Relaxed structures: Fm-3m KH(110) on Pm-3m BaSnO3(110)

1 cell of KH(110) on 1 of BaSnO3(110), with [1-10] along [001]; the film is strained by +3.7% and +3.7% in the plane and −1.5% along its normal. The learned potential PET-MAD placed the film on the substrate, for up to three pairs of terminations. DFT then relaxed up to 6 Å on each side of the interface, with the rest of the substrate held and the rest of the film rigid, and the same atoms of each slab alone.

The interface (7 Ba, 10 H, 10 K, 21 O and 7 Sn atoms), relaxed in r2SCAN+rVV10:
55
Lattice="4.1233 0 0 0 5.8312 0 0 0 51.84" pbc="T T F"
O 2.063 4.471 6.591
Ba 0.001 5.684 7.599
O 0.001 2.621 7.743
Sn 2.063 2.974 7.84
O 2.062 1.304 9.039
O 2.058 4.23 9.412
O 4.123 0.017 10.67
Ba 4.121 2.889 10.721
Sn 2.061 5.826 10.674
O 2.062 1.458 12.143
O 2.062 4.373 12.143
Ba 0 0 13.601
O 0 2.916 13.601
Sn 2.062 2.916 13.601
O 2.062 1.458 15.059
O 2.062 4.373 15.059
O 0 0 16.517
Sn 2.062 0 16.517
Ba 0 2.916 16.517
O 2.062 1.458 17.974
O 2.062 4.373 17.974
Ba 0 0 19.432
O 0 2.916 19.432
Sn 2.062 2.916 19.432
O 2.062 1.458 20.89
O 2.062 4.373 20.89
O 0 0.018 22.324
Ba 0 2.894 22.311
Sn 2.062 5.824 22.355
O 2.062 4.26 23.652
O 2.062 1.293 23.975
O 0 2.696 25.218
Sn 2.062 2.941 25.164
Ba 0.001 5.707 25.44
O 2.062 4.281 26.569
H 0.002 0.688 27.902
K 0.001 3.372 28.189
K 2.063 0.276 29.719
H 2.063 3.183 29.977
H 0.001 0.173 31.714
K 0.002 3.084 31.838
K 2.063 0.141 33.724
H 2.063 3.056 33.724
H 0.002 0.141 35.683
K 0.002 3.056 35.683
K 2.063 0.141 37.642
H 2.063 3.056 37.642
H 0.002 0.141 39.6
K 0.002 3.056 39.6
K 2.06 0.142 41.531
H 2.064 3.057 41.482
K 0.006 3.06 43.507
H 0.001 0.143 43.56
H 2.064 3.064 45.247
K 2.066 0.144 45.345

The strained slab of Fm-3m KH(110) alone (10 H and 10 K atoms), relaxed in r2SCAN+rVV10:
20
Lattice="4.1233 0 0 0 5.8312 0 0 0 30.72" pbc="T T F"
K 0.001 3 6.676
H 4.122 0.088 6.775
K 2.063 0.085 8.516
H 2.059 2.999 8.462
H 0 0.083 10.54
K 0 3 10.492
K 2.063 0.084 12.423
H 2.063 2.999 12.423
H 0.001 0.084 14.381
K 0.001 2.999 14.381
K 2.063 0.084 16.34
H 2.063 2.999 16.34
H 0.001 0.084 18.299
K 0.001 2.999 18.299
K 2.06 0.085 20.229
H 2.063 3 20.18
K 0.006 3.003 22.206
H 0.001 0.087 22.258
H 2.064 3.007 23.946
K 2.066 0.087 24.044
